Relaxed surfaces of MoSnO5 (P-1)

Miller indices refer to the conventional cell with roughly a = 6.8 Å, b = 4.8 Å, c = 5.5 Å, alpha = 91.0°, beta = 103.5°, gamma = 109.5°. A slab's termination, or an adsorbate's site, needn't be the most stable one. Unless it was free, the lattice is the bulk crystal's, which may come from another functional.

A (100) slab (4 Mo, 20 O and 4 Sn atoms), relaxed in r2SCAN:
28
Lattice="4.8427 0 0 -0.0354 5.4662 0 0 0 26.9623" pbc="T T F"
O 0.407 1.214 7.269
O 2.703 2.284 8.246
O 2.205 5.054 8.464
Mo 1.312 1.142 8.673
Sn 3.646 3.753 9.161
O 4.651 0.023 9.681
O 0.434 2.671 9.684
O 2.215 1.319 10.896
O 2.826 3.886 10.989
Sn 3.758 0.172 11.56
Mo 1.324 2.797 11.866
O 0.477 4.356 12.048
O 4.745 1.771 12.218
O 2.148 2.629 13.427
O 3.117 5.353 13.535
O 0.555 0.744 14.744
O 4.788 3.625 14.914
Mo 3.942 5.185 15.097
Sn 1.542 2.344 15.403
O 2.439 4.095 15.974
O 3.085 1.197 16.067
O 0.65 2.492 17.281
O -0.011 5.31 17.278
Sn 1.619 4.228 17.802
Mo 3.989 1.374 18.289
O 3.06 2.928 18.498
O 2.598 0.231 18.716
O 0.051 1.301 19.693

A (01-1) slab (6 Mo, 30 O and 6 Sn atoms), relaxed in r2SCAN:
42
Lattice="6.8036 0 0 2.7219 6.7513 0 0 0 25.8528" pbc="T T F"
O 7.076 5.536 7.075
O 2.781 0.71 8.242
O 5.406 1.067 8.151
Mo 7.052 6.358 8.536
O 7.582 2.659 8.818
Sn 5.567 2.831 9.029
O 5.415 4.836 9.06
O 3.502 3.081 9.206
O 8.34 5.389 9.506
Mo 2.007 1.653 9.704
Sn 3.477 5.016 9.831
O 0.925 0.249 10.034
O 3.668 0.447 10.465
O 5.709 2.515 10.99
O 1.919 2.392 11.348
O 3.944 4.628 11.748
O 6.597 4.743 12.167
O 8.764 6.554 12.339
Sn 3.979 0.014 12.383
Mo 5.61 3.311 12.597
O 1.975 0.184 12.89
O 4.081 2.022 12.962
Mo 3.168 5.647 13.256
Sn 2.077 2.192 13.47
O 6.818 2.403 13.514
O 2.181 4.214 13.686
O 4.834 4.329 14.105
O 6.859 6.565 14.505
O 3.069 6.442 14.863
O 2.388 1.759 15.388
O 5.131 1.957 15.819
Sn 5.301 3.941 16.022
Mo 4.049 0.553 16.149
O 7.242 3.568 16.347
O 5.276 5.876 16.647
O 3.363 4.121 16.793
Sn 3.211 6.127 16.824
O 7.999 6.298 17.035
Mo 1.726 2.599 17.317
O 3.275 1.495 17.611
O 0.65 1.139 17.702
O 1.702 3.421 18.778

A (2-10) slab (8 Mo, 40 O and 8 Sn atoms), relaxed in r2SCAN:
56
Lattice="5.4663 0 0 -1.524 9.78 0 0 0 26.8261" pbc="T T F"
O 0.814 1.846 6.694
O 4.268 4.732 7.611
O 1.787 6.918 7.754
Sn 0.119 6.046 8.088
Mo 0.876 1.934 8.37
O -1.143 7.544 8.355
O 2.474 9.448 8.59
O 2.056 3.195 8.877
O 1.347 0.321 9.016
O 4.754 2.408 9.032
Mo 2.72 7.893 9.135
Sn 3.743 4.115 9.514
O 0.06 5.185 9.888
O 2.642 5.7 10.148
O 1.157 7.748 10.332
O 3.778 8.331 10.835
Sn 0.069 9.414 10.898
O 3.234 0.777 11.057
O 3.978 3.297 11.485
Mo 1.147 5.756 11.485
O 0.355 1.2 11.568
O 1.318 4.095 12.094
Mo 4.228 1.704 12.219
O -0.399 6.285 12.192
O 2.188 6.636 12.644
Sn 3.787 7.821 12.847
O 0.08 8.867 12.892
O 2.649 9.433 13.33
O 2.724 1.709 13.497
O -0.174 2.275 13.934
Sn 1.585 3.322 13.979
O 3.184 4.506 14.182
O 0.305 4.857 14.634
Mo 1.145 9.438 14.607
O 4.054 7.048 14.732
O 1.075 0.162 15.258
Mo 4.225 5.386 15.341
O 1.394 7.845 15.341
O 3.662 0.585 15.769
Sn -0.163 1.728 15.928
O 1.594 2.812 15.991
O 4.215 3.394 16.494
O 2.731 5.442 16.678
O -0.154 5.958 16.938
Sn 1.629 7.027 17.312
Mo 2.652 3.249 17.691
O 0.083 1.042 17.81
O 0.619 8.734 17.794
O 3.316 7.947 17.949
O 2.899 1.694 18.236
O 1.049 3.599 18.471
Mo -0.97 9.209 18.456
Sn -0.213 5.096 18.738
O 3.585 4.224 19.072
O 1.104 6.41 19.216
O -0.908 9.297 20.132

A (100) slab (6 Mo, 30 O and 6 Sn atoms), relaxed in r2SCAN with the first 16 atoms held:
42
Lattice="4.8427 0 0 -0.0354 5.4662 0 0 0 33.2379" pbc="T T F"
O 2.156 2.633 13.397
O 3.109 5.349 13.566
O 0.577 0.714 14.742
O 4.78 3.584 14.906
Mo 3.967 5.148 15.12
Sn 1.583 2.347 15.359
O 3.154 1.258 16.048
O 2.406 4.122 16.006
O 0.685 2.384 17.232
O 4.779 5.248 17.19
Sn 1.508 4.159 17.879
Mo 3.966 1.358 18.118
O 3.153 2.922 18.332
O 2.549 0.326 18.495
O 4.824 1.157 19.672
O 0.935 3.873 19.841
O 0.391 1.235 7.29
O 2.692 2.296 8.265
O 2.194 5.063 8.462
Mo 1.304 1.149 8.689
Sn 3.638 3.771 9.17
O 4.637 0.039 9.699
O 0.426 2.689 9.704
O 2.197 1.318 10.894
O 2.804 3.898 10.989
Sn 3.73 0.174 11.589
Mo 1.297 2.803 11.849
O 0.455 4.361 12.053
O 4.727 1.776 12.228
O 3.206 4.73 21.01
O 2.635 2.145 21.185
Mo 1.794 3.703 21.389
Sn 4.238 0.865 21.649
O 0.286 2.608 22.249
O 0.893 5.188 22.344
O 3.331 1.001 23.539
O 2.665 3.817 23.534
Sn 4.295 2.735 24.068
Mo 1.787 5.357 24.549
O 0.897 1.443 24.776
O 0.399 4.21 24.973
O 2.699 5.271 25.948
